Relaxed structures from a DFT study of the gas-phase addition MoO2Cl2 + Si2H6 → MoO(SiH3O)(SiH3)Cl2

They can include metastable forms and fragments. Learned potentials proposed many of the starting structures.

A free molecule (2 Cl, 6 H, 1 Mo, 2 O and 2 Si atoms, singlet), relaxed in ωB97X-D3(BJ):
13
pbc="F F F"
Mo -0.913 0.736 -0.328
Cl -1.395 -1.51 -0.091
Cl 0.42 2.365 0.534
O -2.4 1.422 -0.488
O 0.143 0.342 -1.806
Si 1.435 -0.708 -1.938
H 2.454 -0.054 -2.79
H 0.954 -1.967 -2.548
H 1.981 -0.962 -0.581
Si -0.729 0.173 2.164
H 0.58 -0.523 2.24
H -0.704 1.392 3.007
H -1.826 -0.707 2.625
